Relaxed surfaces of Ag (Immm)

Miller indices refer to the conventional cell with roughly a = 2.9 Å, b = 20.1 Å, c = 28.4 Å. A slab's termination, or an adsorbate's site, needn't be the most stable one. Unless it was free, the lattice is the bulk crystal's, which may come from another functional.

A (114) slab (Ag180), relaxed in r2SCAN+rVV10:
180
Lattice="17.8392 0 0 7.2929 17.2703 0 0 0 25.467" pbc="T T F"
Ag 18.29 13.767 7.395
Ag 9.069 16.196 7.428
Ag 10.689 13.906 7.695
Ag 11.612 4.038 7.791
Ag 19.843 11.414 7.753
Ag 19.39 16.355 7.774
Ag 12.282 11.581 8.024
Ag 11.789 16.523 8.039
Ag 13.179 1.686 8.114
Ag 12.755 6.621 8.069
Ag 20.995 14.021 8.062
Ag 21.402 9.042 8.163
Ag 13.418 14.171 8.326
Ag 14.357 4.277 8.394
Ag 13.868 9.225 8.361
Ag 22.563 11.663 8.423
Ag 22.117 16.647 8.442
Ag 5.604 1.834 8.495
Ag 5.146 6.734 8.589
Ag 15.496 6.893 8.711
Ag 15.024 11.826 8.675
Ag 14.511 16.775 8.732
Ag 15.955 1.973 8.846
Ag 6.308 9.324 8.787
Ag 23.7 14.291 8.775
Ag 6.672 4.426 8.897
Ag 8.311 2.118 9.144
Ag 16.618 9.469 9.052
Ag 7.45 11.927 9.097
Ag 16.131 14.439 9.056
Ag 17.053 4.568 9.179
Ag 7.867 6.989 9.169
Ag 24.834 16.92 9.176
Ag 9.041 9.583 9.443
Ag 9.461 4.687 9.483
Ag 18.223 7.108 9.486
Ag 17.709 12.032 9.489
Ag 8.56 14.519 9.513
Ag 17.23 17.033 9.466
Ag 10.624 7.261 9.791
Ag 10.168 12.156 9.82
Ag 11.033 2.316 9.901
Ag 19.305 9.661 9.885
Ag 9.737 17.265 9.888
Ag 18.858 14.666 9.964
Ag 11.776 9.82 10.163
Ag 12.246 4.946 10.307
Ag 20.484 12.285 10.344
Ag 11.328 14.812 10.274
Ag 12.707 0.015 10.353
Ag 20.893 7.257 10.357
Ag 5.153 0.174 10.645
Ag 13.427 7.533 10.625
Ag 12.947 12.453 10.613
Ag 13.872 2.614 10.712
Ag 4.239 9.902 10.733
Ag 21.638 14.925 10.706
Ag 15.077 5.185 11.046
Ag 14.582 10.129 10.983
Ag 5.411 12.563 11.047
Ag 14.099 15.064 10.987
Ag 15.516 0.281 11.09
Ag 6.146 2.779 11.102
Ag 5.794 7.551 11.144
Ag 7.91 0.404 11.407
Ag 16.747 2.872 11.413
Ag 16.211 7.776 11.374
Ag 7.017 10.225 11.399
Ag 15.711 12.731 11.379
Ag 7.359 5.297 11.48
Ag 6.554 15.198 11.455
Ag 17.965 5.411 11.741
Ag 0.453 0.602 11.775
Ag 8.984 2.998 11.813
Ag 8.591 7.884 11.764
Ag 17.32 10.376 11.789
Ag 8.174 12.863 11.772
Ag 16.829 15.327 11.805
Ag 10.185 5.577 12.147
Ag 9.776 10.499 12.114
Ag 9.308 15.519 12.15
Ag 10.649 0.659 12.208
Ag 18.95 7.988 12.181
Ag 18.445 12.969 12.205
Ag 3.185 0.958 12.455
Ag 11.377 8.158 12.489
Ag 10.904 13.122 12.503
Ag 11.801 3.244 12.563
Ag 20.047 10.586 12.587
Ag 19.589 15.581 12.606
Ag 13.019 5.827 12.904
Ag 12.524 10.76 12.861
Ag 12.066 15.755 12.88
Ag 13.444 0.913 12.978
Ag 3.796 8.113 13.011
Ag 21.21 13.219 12.963
Ag 5.87 1.083 13.286
Ag 14.636 3.494 13.32
Ag 14.172 8.412 13.259
Ag 4.966 10.822 13.317
Ag 13.668 13.372 13.262
Ag 22.337 15.842 13.353
Ag 16.23 1.187 13.703
Ag 6.855 3.66 13.726
Ag 15.836 6.073 13.654
Ag 6.528 8.469 13.692
Ag 15.284 11.014 13.662
Ag 6.1 13.478 13.695
Ag 14.793 15.965 13.678
Ag 17.461 3.773 13.987
Ag 7.72 11.143 14.012
Ag 8.609 1.295 14.093
Ag 8.073 6.199 14.054
Ag 16.911 8.667 14.06
Ag 16.403 13.61 14.088
Ag 7.258 16.117 14.068
Ag 1.187 1.52 14.323
Ag 9.744 3.885 14.421
Ag 18.674 6.292 14.365
Ag 9.305 8.79 14.377
Ag 8.863 13.778 14.42
Ag 18.015 11.277 14.48
Ag 17.531 16.212 14.484
Ag 10.035 16.439 14.734
Ag 11.393 1.538 14.842
Ag 10.948 6.457 14.755
Ag 19.667 8.897 14.822
Ag 10.475 11.416 14.761
Ag 19.167 13.888 14.854
Ag 3.927 1.813 15.11
Ag 12.114 9.056 15.114
Ag 11.63 14.056 15.123
Ag 12.574 4.125 15.16
Ag 20.785 11.529 15.193
Ag 20.337 16.521 15.304
Ag 13.255 11.675 15.503
Ag 13.788 6.755 15.566
Ag 4.537 9.076 15.579
Ag 21.946 14.185 15.647
Ag 12.808 16.68 15.582
Ag 14.196 1.81 15.676
Ag 6.597 1.963 15.981
Ag 15.36 4.384 15.984
Ag 14.884 9.308 16.001
Ag 5.714 11.822 15.954
Ag 14.405 14.309 15.978
Ag 23.072 16.758 16.024
Ag 16.954 2.081 16.298
Ag 7.767 4.503 16.288
Ag 16.51 6.953 16.323
Ag 7.279 9.421 16.291
Ag 15.983 11.902 16.411
Ag 6.824 14.414 16.37
Ag 15.496 16.872 16.415
Ag 18.149 4.645 16.57
Ag 8.866 7.097 16.621
Ag 17.602 9.566 16.735
Ag 8.414 12.05 16.692
Ag 7.966 17.017 16.68
Ag 9.324 2.178 16.756
Ag 17.09 14.516 16.792
Ag 1.835 2.337 16.878
Ag 19.216 7.237 16.972
Ag 9.996 9.694 17.025
Ag 9.55 14.678 17.044
Ag 10.464 4.794 17.073
Ag 18.695 12.17 17.141
Ag 18.246 17.116 17.106
Ag 3.418 0.029 17.304
Ag 12.065 2.45 17.398
Ag 11.642 7.385 17.353
Ag 20.324 9.818 17.428
Ag 11.119 12.32 17.405
Ag 19.831 14.76 17.443
Ag 13.209 5.032 17.676
Ag 12.724 9.986 17.693
Ag 12.271 14.927 17.714
Ag 21.425 12.435 17.772
Ag 5.205 10.145 18.039
Ag 13.824 12.574 18.072

A (105) slab (Ag180), relaxed in r2SCAN+rVV10:
180
Lattice="18.747 0 0 -8.047 16.9321 0 0 0 24.3399" pbc="T T F"
Ag 3.259 1.334 7.344
Ag 4.806 3.746 7.308
Ag 6.335 6.163 7.295
Ag 7.853 8.565 7.295
Ag 9.379 10.983 7.308
Ag 10.894 13.416 7.344
Ag -6.354 15.862 7.352
Ag 5.031 8.668 7.548
Ag 1.975 3.839 7.582
Ag 3.505 6.253 7.556
Ag 6.557 11.082 7.556
Ag 8.08 13.5 7.582
Ag 0.416 1.437 7.684
Ag 9.58 15.939 7.684
Ag 0.682 6.358 7.919
Ag 2.21 8.763 7.919
Ag 3.734 11.174 7.919
Ag 5.25 13.587 7.919
Ag -0.827 3.961 8.013
Ag 6.767 15.979 8.013
Ag -2.135 6.437 8.346
Ag -0.611 8.863 8.302
Ag 0.914 11.269 8.304
Ag 2.433 13.679 8.302
Ag 3.97 16.097 8.346
Ag -3.424 8.939 8.678
Ag -1.915 11.364 8.661
Ag -0.386 13.783 8.661
Ag 1.156 16.188 8.678
Ag 10.74 1.655 8.79
Ag 13.816 6.522 8.79
Ag 7.952 1.793 9.033
Ag 12.494 8.98 9.033
Ag -4.743 11.437 8.991
Ag -3.212 13.877 8.985
Ag -1.665 16.306 8.991
Ag 9.516 4.176 9.142
Ag 11.013 6.545 9.142
Ag 5.135 1.865 9.385
Ag 6.662 4.278 9.377
Ag 8.203 6.663 9.379
Ag 9.696 9.078 9.377
Ag 11.22 11.493 9.385
Ag -6.014 13.947 9.393
Ag -4.478 16.377 9.393
Ag 3.754 4.4 9.805
Ag 5.296 6.815 9.789
Ag 6.818 9.223 9.789
Ag 8.337 11.653 9.805
Ag 2.216 1.995 9.851
Ag 9.849 14.075 9.851
Ag -7.405 16.527 9.859
Ag 2.426 6.915 10.124
Ag 3.965 9.341 10.119
Ag 5.496 11.772 10.124
Ag -0.751 2.117 10.155
Ag 0.864 4.497 10.158
Ag 7.009 14.222 10.158
Ag 8.466 16.702 10.155
Ag -2.086 4.579 10.489
Ag -0.417 7.016 10.523
Ag 1.127 9.439 10.521
Ag 2.659 11.863 10.521
Ag 4.184 14.297 10.523
Ag 5.669 16.85 10.489
Ag -3.258 7.084 10.907
Ag -1.707 9.543 10.895
Ag -0.186 11.964 10.894
Ag 1.348 14.378 10.895
Ag 2.903 16.834 10.907
Ag -4.56 9.623 11.246
Ag -3.04 12.07 11.226
Ag -1.506 14.497 11.226
Ag 0.052 16.92 11.246
Ag 9.764 2.43 11.319
Ag 12.696 7.07 11.319
Ag 5.252 0.091 11.623
Ag 6.847 2.51 11.633
Ag 11.372 9.67 11.633
Ag 12.872 12.149 11.623
Ag -4.346 14.593 11.621
Ag 8.418 4.89 11.662
Ag 9.897 7.231 11.662
Ag 2.404 0.174 12.022
Ag 3.967 2.597 12.008
Ag 5.512 5.006 11.973
Ag 7.06 7.386 11.968
Ag 8.545 9.805 11.973
Ag 10.057 12.234 12.008
Ag 11.575 14.686 12.022
Ag 2.6 5.099 12.332
Ag 4.164 7.523 12.318
Ag 5.693 9.942 12.318
Ag 7.21 12.395 12.332
Ag 18.255 0.311 12.372
Ag 1.055 2.691 12.367
Ag 8.723 14.824 12.367
Ag 15.418 0.466 12.678
Ag 16.897 2.807 12.678
Ag -0.28 5.187 12.707
Ag 1.315 7.605 12.717
Ag 2.867 10.035 12.719
Ag 4.396 12.48 12.717
Ag 5.895 14.958 12.707
Ag 12.618 0.626 13.021
Ag 15.551 5.266 13.021
Ag -1.531 7.709 13.094
Ag 0.027 10.132 13.114
Ag 1.56 12.559 13.114
Ag 3.08 15.006 13.094
Ag 9.826 0.613 13.433
Ag 14.364 7.794 13.433
Ag -2.827 10.251 13.445
Ag -1.293 12.664 13.446
Ag 0.228 15.086 13.445
Ag 6.985 0.68 13.817
Ag 13.084 10.332 13.817
Ag -4.138 12.766 13.819
Ag -2.607 15.19 13.819
Ag 8.653 3.118 13.851
Ag 11.599 7.778 13.851
Ag 4.141 0.782 14.216
Ag 5.704 3.2 14.181
Ag 7.319 5.58 14.185
Ag 8.802 7.927 14.185
Ag 10.258 10.407 14.181
Ag 11.772 12.856 14.216
Ag -5.444 15.287 14.22
Ag 2.814 3.296 14.535
Ag 4.352 5.702 14.489
Ag 5.926 8.102 14.481
Ag 7.418 10.554 14.489
Ag 8.931 12.976 14.535
Ag 1.271 0.881 14.551
Ag 10.45 15.405 14.551
Ag 2.999 8.252 14.947
Ag 4.534 10.681 14.947
Ag 17.111 1.034 14.961
Ag -0.095 3.418 14.963
Ag 1.432 5.832 14.955
Ag 6.048 13.135 14.955
Ag 7.572 15.55 14.963
Ag 14.302 1.152 15.198
Ag 15.799 3.52 15.198
Ag -1.384 5.903 15.307
Ag 0.186 8.322 15.349
Ag 3.263 13.192 15.349
Ag 4.774 15.648 15.307
Ag 1.733 10.752 15.355
Ag 11.499 1.175 15.55
Ag 14.575 6.042 15.55
Ag -2.636 8.441 15.662
Ag -1.093 10.845 15.679
Ag 0.435 13.264 15.679
Ag 1.945 15.689 15.662
Ag 8.702 1.26 15.994
Ag 13.297 8.531 15.994
Ag -3.912 10.95 16.038
Ag -2.393 13.359 16.036
Ag -0.869 15.765 16.038
Ag 7.395 3.735 16.327
Ag 10.5 8.65 16.327
Ag 5.885 1.338 16.42
Ag 12.018 11.042 16.42
Ag -5.214 13.454 16.421
Ag -3.69 15.866 16.421
Ag 6.152 6.259 16.656
Ag 7.687 8.689 16.656
Ag 3.062 1.443 16.784
Ag 4.592 3.857 16.758
Ag 9.187 11.129 16.758
Ag 10.711 13.547 16.784
Ag -6.51 15.961 16.792
Ag 0.233 1.534 17.045
Ag 1.762 3.95 17.032
Ag 3.309 6.362 16.996
Ag 4.875 8.766 16.988
Ag 6.374 11.213 16.996
Ag 7.888 13.645 17.032
Ag 9.415 16.064 17.045

A (123) slab (Ag180), relaxed in r2SCAN+rVV10:
180
Lattice="17.3676 0 0 6.2958 17.6582 0 0 0 27.8115" pbc="T T F"
Ag 6.912 17.174 7.508
Ag 8.59 14.994 8.115
Ag 3.177 0.028 8.495
Ag 21.022 15.173 8.543
Ag 10.226 12.774 8.798
Ag 15.653 0.181 8.943
Ag 9.927 5.212 8.946
Ag 16.095 15.301 8.902
Ag 4.026 2.689 8.982
Ag 11.163 15.446 9.127
Ag 10.902 7.864 9.225
Ag 5.256 12.907 9.188
Ag 10.678 0.311 9.288
Ag 4.909 5.347 9.412
Ag 11.845 10.539 9.51
Ag 5.729 0.471 9.555
Ag 11.556 2.978 9.6
Ag 17.724 13.084 9.581
Ag 6.202 15.56 9.569
Ag 5.885 7.986 9.66
Ag 12.821 13.22 9.826
Ag 12.553 5.639 9.884
Ag 6.865 10.648 9.877
Ag 18.659 15.773 9.909
Ag 0.84 0.75 9.983
Ag 6.601 3.153 9.96
Ag 13.515 8.329 10.213
Ag 7.834 13.303 10.222
Ag 13.709 15.915 10.228
Ag 13.278 0.814 10.294
Ag 7.539 5.808 10.305
Ag 19.319 10.814 10.315
Ag 8.286 0.93 10.645
Ag 8.519 8.462 10.592
Ag 14.456 10.984 10.558
Ag 20.272 13.487 10.64
Ag 14.19 3.463 10.656
Ag 8.773 16.055 10.715
Ag 9.479 11.092 10.938
Ag 15.102 6.126 11.005
Ag 15.343 13.634 10.998
Ag 3.367 1.108 11.13
Ag 9.162 3.563 11.059
Ag 3.555 8.597 11.052
Ag 21.195 16.251 11.141
Ag 16.101 8.749 11.328
Ag 4.541 11.244 11.346
Ag 10.442 13.808 11.401
Ag 15.88 1.377 11.485
Ag 10.155 6.277 11.468
Ag 16.263 16.354 11.485
Ag 4.136 3.791 11.579
Ag 16.988 11.394 11.719
Ag 11.156 8.941 11.786
Ag 5.502 13.99 11.82
Ag 11.374 16.506 11.813
Ag 10.891 1.391 11.871
Ag 5.09 6.437 11.961
Ag 12.122 11.612 12.141
Ag 5.959 1.544 12.244
Ag 11.836 4.061 12.207
Ag 6.176 9.066 12.206
Ag 17.945 14.115 12.225
Ag 6.436 16.741 12.215
Ag 12.842 6.713 12.548
Ag 18.619 9.128 12.527
Ag 7.16 11.745 12.528
Ag 13.039 14.297 12.547
Ag 1.088 1.843 12.588
Ag 6.818 4.231 12.635
Ag 18.863 16.824 12.629
Ag 13.795 9.384 12.884
Ag 19.589 11.846 12.94
Ag 8.089 14.443 12.913
Ag 13.536 1.867 12.986
Ag 7.818 6.879 12.981
Ag 13.938 16.977 12.983
Ag 14.571 4.511 13.26
Ag 8.818 9.531 13.296
Ag 14.7 12.069 13.301
Ag 20.525 14.572 13.343
Ag 8.539 2.003 13.381
Ag 9.022 17.157 13.356
Ag 15.576 7.147 13.611
Ag 9.489 4.663 13.73
Ag 3.816 9.583 13.697
Ag 9.767 12.204 13.65
Ag 15.607 14.751 13.736
Ag 3.612 2.186 13.786
Ag 21.476 17.328 13.778
Ag 16.385 9.807 14.026
Ag 4.817 12.323 14.034
Ag 16.181 2.41 14.114
Ag 10.508 7.33 14.082
Ag 10.685 14.9 14.076
Ag 4.421 4.846 14.201
Ag 16.526 17.447 14.161
Ag 11.458 9.989 14.431
Ag 11.179 2.462 14.515
Ag 17.27 12.494 14.456
Ag 5.768 15.079 14.469
Ag 11.593 17.582 14.51
Ag 5.426 7.482 14.551
Ag 12.179 5.114 14.831
Ag 6.461 10.126 14.825
Ag 12.354 12.674 14.828
Ag 0.408 0.147 14.871
Ag 6.202 2.609 14.927
Ag 18.204 15.209 14.898
Ag 13.179 7.762 15.177
Ag 18.909 10.15 15.224
Ag 7.43 12.827 15.182
Ag 12.837 0.248 15.284
Ag 1.378 2.865 15.285
Ag 7.155 5.279 15.264
Ag 13.254 15.354 15.265
Ag 13.821 2.927 15.605
Ag 8.161 7.932 15.604
Ag 14.038 10.449 15.567
Ag 19.857 12.91 15.596
Ag 8.348 15.536 15.587
Ag 7.875 0.381 15.67
Ag 14.907 5.556 15.85
Ag 9.106 10.602 15.94
Ag 8.841 3.051 16.026
Ag 14.919 13.145 15.998
Ag 20.791 15.661 15.991
Ag 3.009 0.599 16.093
Ag 15.861 8.202 16.232
Ag 9.841 5.716 16.344
Ag 4.117 10.616 16.326
Ag 10.03 13.297 16.326
Ag 15.851 15.843 16.41
Ag 15.456 0.748 16.465
Ag 3.896 3.244 16.483
Ag 16.63 10.885 16.681
Ag 5.098 13.4 16.67
Ag 16.442 3.396 16.76
Ag 4.895 5.867 16.807
Ag 10.835 8.429 16.753
Ag 10.95 16.017 16.814
Ag 10.518 0.901 16.873
Ag 17.519 13.596 17.097
Ag 11.478 3.531 17.219
Ag 5.806 8.53 17.156
Ag 11.711 11.063 17.166
Ag 6.021 16.164 17.172
Ag 5.541 1.009 17.254
Ag 0.678 1.178 17.497
Ag 12.457 6.184 17.507
Ag 6.719 11.179 17.517
Ag 6.482 3.663 17.599
Ag 12.584 13.736 17.584
Ag 18.459 16.348 17.59
Ag 19.157 11.243 17.829
Ag 13.132 1.345 17.934
Ag 7.444 6.354 17.927
Ag 13.396 8.84 17.851
Ag 7.633 13.878 17.903
Ag 13.472 16.431 17.986
Ag 14.112 4.007 18.151
Ag 8.441 9.015 18.211
Ag 20.09 14.091 18.242
Ag 8.568 16.567 18.231
Ag 8.152 1.454 18.302
Ag 14.268 11.522 18.256
Ag 15.088 6.645 18.4
Ag 9.319 11.682 18.523
Ag 9.095 4.129 18.587
Ag 21.036 16.744 18.623
Ag 15.129 14.205 18.684
Ag 15.971 9.304 18.83
Ag 10.07 6.781 18.865
Ag 4.344 11.812 18.868
Ag 10.198 14.351 18.909
Ag 16.067 16.877 19.013
Ag 16.82 11.965 19.317
Ag 5.271 14.478 19.269
Ag 17.703 14.657 19.696
Ag 19.381 12.477 20.304

A (114) slab (Ag180), relaxed in r2SCAN+rVV10:
180
Lattice="17.8392 0 0 7.2929 17.2703 0 0 0 24.6335" pbc="T T F"
Ag 11.162 8.958 7.308
Ag 10.711 13.872 7.286
Ag 11.642 4.033 7.363
Ag 19.859 11.339 7.384
Ag 19.424 16.361 7.366
Ag 20.278 6.316 7.573
Ag 12.748 6.619 7.623
Ag 12.276 11.542 7.588
Ag 11.819 16.471 7.617
Ag 13.223 1.694 7.687
Ag 20.949 13.976 7.672
Ag 21.36 8.929 7.77
Ag 13.895 9.219 7.924
Ag 13.438 14.136 7.902
Ag 5.642 1.799 8.031
Ag 14.39 4.291 7.982
Ag 22.543 11.6 8.036
Ag 22.127 16.625 8.009
Ag 5.12 6.645 8.222
Ag 15.5 6.895 8.311
Ag 15.017 11.819 8.296
Ag 14.545 16.748 8.282
Ag 15.986 1.98 8.433
Ag 6.703 4.393 8.439
Ag 6.272 9.285 8.416
Ag 23.674 14.244 8.363
Ag 8.341 2.097 8.698
Ag 17.133 4.584 8.74
Ag 16.62 9.49 8.663
Ag 7.43 11.915 8.694
Ag 16.152 14.423 8.654
Ag 7.852 6.976 8.759
Ag 24.822 16.881 8.753
Ag 9.016 9.57 9.034
Ag 17.73 12.067 9.042
Ag 8.572 14.542 9.001
Ag 17.255 17.017 9.027
Ag 9.474 4.665 9.052
Ag 18.204 7.127 9.11
Ag 10.603 7.225 9.419
Ag 10.147 12.153 9.403
Ag 9.727 17.167 9.391
Ag 11.056 2.312 9.47
Ag 19.297 9.667 9.527
Ag 18.847 14.633 9.467
Ag 11.79 9.848 9.844
Ag 11.315 14.797 9.82
Ag 12.713 0.007 9.92
Ag 12.265 4.942 9.887
Ag 20.474 12.282 9.928
Ag 3.061 7.208 10.082
Ag 5.149 0.157 10.178
Ag 13.444 7.519 10.228
Ag 12.944 12.458 10.204
Ag 13.887 2.619 10.292
Ag 21.631 14.916 10.284
Ag 4.229 9.883 10.355
Ag 6.162 2.76 10.641
Ag 15.11 5.185 10.62
Ag 14.577 10.123 10.586
Ag 14.1 15.056 10.567
Ag 15.516 0.28 10.65
Ag 5.4 12.543 10.658
Ag 5.805 7.549 10.78
Ag 7.92 0.392 10.949
Ag 16.772 2.89 10.994
Ag 7.364 5.283 11.038
Ag 16.215 7.787 10.982
Ag 7.011 10.213 11.017
Ag 15.717 12.725 10.967
Ag 6.558 15.18 11.001
Ag 0.463 0.598 11.293
Ag 8.164 12.855 11.346
Ag 8.993 2.989 11.384
Ag 17.975 5.426 11.36
Ag 8.582 7.879 11.385
Ag 17.313 10.383 11.398
Ag 16.848 15.323 11.368
Ag 10.181 5.568 11.732
Ag 9.758 10.5 11.724
Ag 9.298 15.507 11.691
Ag 10.65 0.659 11.766
Ag 18.939 8.018 11.829
Ag 18.447 12.977 11.78
Ag 3.181 0.945 11.981
Ag 11.799 3.249 12.144
Ag 11.373 8.152 12.094
Ag 10.901 13.128 12.08
Ag 20.057 10.606 12.204
Ag 19.589 15.58 12.164
Ag 12.057 15.735 12.429
Ag 13.448 0.919 12.539
Ag 13.021 5.822 12.489
Ag 12.524 10.762 12.47
Ag 21.213 13.213 12.554
Ag 3.8 8.126 12.653
Ag 5.882 1.053 12.804
Ag 14.639 3.503 12.902
Ag 14.17 8.411 12.867
Ag 4.976 10.834 12.943
Ag 13.667 13.365 12.853
Ag 22.356 15.841 12.91
Ag 16.239 1.192 13.249
Ag 15.828 6.082 13.249
Ag 14.801 15.958 13.236
Ag 6.846 3.644 13.274
Ag 6.519 8.472 13.34
Ag 15.266 11.018 13.265
Ag 6.11 13.486 13.288
Ag 17.457 3.788 13.595
Ag 8.049 6.18 13.64
Ag 7.716 11.161 13.633
Ag 7.263 16.128 13.617
Ag 8.606 1.284 13.651
Ag 16.9 8.679 13.684
Ag 16.396 13.617 13.666
Ag 1.177 1.522 13.854
Ag 9.711 3.886 14.013
Ag 18.659 6.311 13.993
Ag 9.305 8.791 13.983
Ag 8.874 13.798 13.976
Ag 17.536 16.219 14.048
Ag 18.013 11.285 14.067
Ag 10.933 6.452 14.341
Ag 10.483 11.425 14.35
Ag 10.046 16.458 14.278
Ag 11.377 1.551 14.405
Ag 19.169 13.883 14.429
Ag 19.672 8.914 14.456
Ag 3.92 1.863 14.552
Ag 12.555 4.129 14.747
Ag 12.107 9.064 14.713
Ag 11.639 14.059 14.705
Ag 20.798 11.544 14.813
Ag 20.323 16.493 14.789
Ag 12.816 16.674 15.106
Ag 14.218 1.846 15.215
Ag 13.765 6.759 15.164
Ag 4.548 9.174 15.243
Ag 13.266 11.708 15.167
Ag 21.967 14.188 15.23
Ag 6.617 1.944 15.523
Ag 15.346 4.406 15.581
Ag 14.859 9.324 15.607
Ag 5.702 11.799 15.632
Ag 14.383 14.274 15.591
Ag 23.098 16.771 15.599
Ag 16.968 2.095 15.874
Ag 7.688 4.487 15.894
Ag 16.479 6.973 15.936
Ag 7.291 9.461 15.88
Ag 6.844 14.426 15.94
Ag 15.961 11.918 15.98
Ag 15.494 16.852 15.97
Ag 18.117 4.678 16.195
Ag 8.835 7.091 16.2
Ag 8.002 17.056 16.218
Ag 9.32 2.176 16.322
Ag 8.439 12.097 16.27
Ag 17.097 14.522 16.337
Ag 1.862 2.426 16.411
Ag 17.568 9.593 16.351
Ag 19.178 7.272 16.603
Ag 9.986 9.716 16.625
Ag 9.57 14.741 16.597
Ag 10.431 4.779 16.651
Ag 18.675 12.205 16.732
Ag 18.218 17.122 16.709
Ag 3.46 0.141 16.863
Ag 11.598 7.377 16.946
Ag 12.073 2.451 17.011
Ag 20.294 9.871 17.017
Ag 11.165 12.365 16.961
Ag 19.837 14.799 17.046
Ag 4.542 2.755 17.06
Ag 12.254 15.003 17.249
Ag 13.659 0.113 17.325
Ag 13.178 5.037 17.271
Ag 12.689 9.98 17.267
Ag 21.402 12.469 17.348
